Relaxed surfaces of YAgCl2Br2 (Cmmm)

Miller indices refer to the conventional cell with roughly a = 9.4 Å, b = 9.2 Å, c = 4.0 Å. A slab's termination, or an adsorbate's site, needn't be the most stable one. Unless it was free, the lattice is the bulk crystal's, which may come from another functional.

A (100) slab (3 Ag, 6 Br, 6 Cl and 3 Y atoms), relaxed in r2SCAN:
18
Lattice="4.0768 0 0 0 9.3068 0 0 0 28.2244" pbc="T T F"
Cl 2.038 0 7.625
Y 0 0 9.335
Br 0 2.786 9.298
Br 0 6.521 9.298
Ag 2.038 4.653 9.512
Cl 2.038 0 11.101
Cl 2.038 4.653 12.373
Ag 2.038 0 14.112
Br 0 1.891 14.112
Y 0 4.653 14.112
Br 0 7.415 14.112
Cl 2.038 4.653 15.851
Cl 2.038 0 17.124
Ag 2.038 4.653 18.713
Y 0 0 18.89
Br 0 2.786 18.927
Br 0 6.521 18.927
Cl 2.038 0 20.6

A (310) slab (10 Ag, 20 Br, 20 Cl and 10 Y atoms), relaxed in r2SCAN with the first 26 atoms held:
60
Lattice="8.1536 0 0 0 14.7369 0 0 0 30.5249" pbc="T T F"
Y 0 8.946 12.281
Y 4.077 8.946 12.281
Br 0 6.325 13.167
Br 4.077 6.325 13.167
Cl 2.038 14.309 13.613
Cl 6.115 14.309 13.613
Ag 2.038 4.538 13.772
Ag 6.115 4.538 13.772
Cl 2.038 9.504 13.93
Cl 6.115 9.504 13.93
Br 0 2.751 14.376
Br 4.077 2.751 14.376
Y 0 0.13 15.262
Y 4.077 0.13 15.262
Br 0 12.246 16.149
Br 4.077 12.246 16.149
Cl 2.038 5.493 16.595
Cl 6.115 5.493 16.595
Ag 2.038 10.459 16.753
Ag 6.115 10.459 16.753
Cl 2.038 0.687 16.912
Cl 6.115 0.687 16.912
Br 0 8.671 17.358
Br 4.077 8.671 17.358
Y 0 6.05 18.244
Y 4.077 6.05 18.244
Cl 2.038 2.386 7.619
Cl 6.115 2.545 7.628
Br 0.301 5.568 8.602
Br 3.775 5.568 8.602
Y 0.027 2.919 9.264
Y 4.05 2.919 9.264
Ag 6.115 6 9.464
Br 4.094 0.191 9.896
Br 8.136 0.191 9.896
Cl 6.115 8.444 10.589
Cl 2.038 8.411 10.662
Ag 2.038 13.404 10.884
Ag 6.115 13.375 10.901
Cl 2.038 3.207 11.04
Cl 6.115 3.352 11.009
Br 0.002 11.563 11.402
Br 4.075 11.563 11.402
Br 4.079 3.434 19.123
Br 8.151 3.434 19.123
Cl 2.038 11.644 19.516
Cl 6.115 11.79 19.485
Ag 2.038 1.621 19.624
Ag 6.115 1.592 19.641
Cl 2.038 6.552 19.935
Cl 6.115 6.585 19.863
Br 0.017 0.068 20.629
Br 4.06 0.068 20.629
Ag 2.038 8.997 21.061
Y 4.104 12.077 21.261
Y 8.126 12.077 21.261
Br 4.378 9.428 21.923
Br 7.852 9.428 21.923
Cl 2.038 12.451 22.897
Cl 6.115 12.61 22.906

A (110) slab (4 Ag, 8 Br, 8 Cl and 4 Y atoms), relaxed in r2SCAN with the first 10 atoms held:
24
Lattice="6.6291 0 0 0 8.1536 0 0 0 28.5569" pbc="T T F"
Cl 1.336 2.038 12.186
Cl 1.336 6.115 12.186
Br 4.783 0 12.935
Br 4.783 4.077 12.935
Ag 3.459 2.038 14.278
Ag 3.459 6.115 14.278
Br 2.134 0 15.622
Br 2.134 4.077 15.622
Cl 5.582 2.038 16.371
Cl 5.582 6.115 16.371
Br 1.923 0.199 8.911
Br 1.923 3.878 8.911
Cl 5.515 6.115 9.688
Cl 5.374 2.038 9.812
Ag 2.913 6.115 9.764
Y 0.094 0.055 10.921
Y 0.094 4.021 10.921
Y 0.195 4.132 17.636
Y 0.195 8.098 17.636
Cl 1.544 6.115 18.745
Ag 4.005 2.038 18.793
Cl 1.403 2.038 18.869
Br 4.995 4.276 19.646
Br 4.995 7.955 19.646
